Relaxed point defects in RhAsSe (Pna21)

Each is one defect in a periodic cell, named by the atoms that it adds and removes. Nearby atoms may have rearranged, and its site needn't be the most stable one. Unless it was free, the lattice is the bulk crystal's, which may come from another functional.

One As vacancy (As31Rh32Se32, net moment 1 μB), relaxed in r2SCAN+rVV10:
95
Lattice="0 0 11.9189 11.8897 0 -5.9594 -11.8897 11.8901 11.9189" pbc="T T T"
As 8.206 0.76 -3.719
Se 9.594 2.197 -2.315
Se 6.645 0.798 -0.695
Rh 3.026 1.517 -0.028
Rh 8.94 1.494 0.022
Rh 5.949 4.457 0.024
As 5.224 2.213 0.712
As 8.186 0.776 2.254
As 5.206 5.159 2.26
Se 2.295 6.728 2.299
Rh 5.917 1.468 2.927
Rh 2.953 4.437 2.932
Rh -0.054 1.529 2.971
Se 3.465 2.003 3.486
Se 9.58 2.185 3.652
Se 6.58 3.737 3.653
Se 0.645 3.774 3.673
As 3.709 8.135 3.711
As 0.72 6.716 5.24
Se 0.687 0.79 5.261
Se 6.607 0.8 5.256
Se 3.644 5.128 5.254
Se -2.293 5.151 5.275
Rh -2.97 7.425 5.928
Rh 2.972 7.422 5.926
Rh 0.009 10.419 5.939
Rh 2.968 1.479 5.978
Rh 8.909 1.495 5.979
Rh 0 4.448 5.996
Rh 5.935 4.449 5.982
Se -0.66 8.134 6.641
As -0.717 2.188 6.699
As 5.191 2.196 6.664
As -3.706 3.747 6.686
As 2.245 3.734 6.682
As 2.252 0.768 8.222
As -0.725 5.168 8.224
As 5.224 5.18 8.209
Se 2.286 6.742 8.245
Se -3.653 6.737 8.251
Se -0.621 11.116 8.265
Rh 0.008 1.476 8.925
Rh 5.954 1.478 8.9
Rh -2.982 4.462 8.906
Rh 2.978 4.468 8.913
Rh -5.944 7.434 8.967
Rh -0.003 7.433 8.973
Rh -2.951 10.393 8.968
Se 3.653 2.184 9.619
Se 0.665 3.758 9.626
Se 6.613 3.763 9.613
As -2.238 8.136 9.67
As 3.7 8.129 9.688
As -5.194 9.69 9.664
As 0.741 9.669 9.694
Se -2.305 5.149 11.231
Se 3.644 5.15 11.243
As -5.229 6.709 11.193
As 0.71 6.714 11.207
As -8.177 11.131 11.194
As -2.238 11.116 11.198
Se 0.7 0.803 11.285
Rh -2.981 7.422 11.887
Rh 2.961 7.43 11.899
Rh -5.932 10.415 11.879
Rh 0.004 10.409 11.898
Rh -0.008 4.453 11.95
As -3.718 3.749 12.641
As 2.228 3.722 12.65
Se -6.609 8.139 12.585
Se -0.672 8.134 12.604
Se -9.573 9.741 12.618
Se -3.631 9.707 12.596
As -0.753 2.208 12.652
As -0.722 5.191 14.175
Se -3.658 6.744 14.215
Se -6.635 11.098 14.202
Se -0.669 11.097 14.224
Rh -2.969 4.469 14.861
Rh -0.001 7.446 14.929
Rh -5.949 7.463 14.922
Rh -2.965 10.4 14.925
Rh -8.891 10.324 14.988
As -2.237 8.147 15.632
As -5.206 9.712 15.624
As 0.741 9.695 15.642
As -5.224 6.724 17.155
As -8.178 11.096 17.18
As -2.242 11.124 17.156
Rh -5.937 10.414 17.853
Se -6.608 8.133 18.559
Se -9.584 9.701 18.583
Se -3.624 9.706 18.556
Se -6.612 11.093 20.175
Rh -8.911 10.392 20.898
